Relaxed crystal structures

K3BiO4 (P-1), relaxed in PBE:
{"group": "P-1", "cell": {"a": 6.554, "b": 6.689, "c": 7.851, "alpha": 100.81, "beta": 97.85, "gamma": 105.66}, "sites": [["K", "2i", 0.142, 0.2729, 0.4727], ["K", "2i", 0.1666, 0.2801, 0.9833], ["K", "2i", 0.338, 0.7343, 0.8312], ["Bi", "2i", 0.3483, 0.8007, 0.3136], ["O", "2i", 0.0601, 0.5574, 0.2715], ["O", "2i", 0.2652, 0.9721, 0.1405], ["O", "2i", 0.3157, 0.9436, 0.5694], ["O", "2i", 0.4751, 0.3926, 0.7723]]}
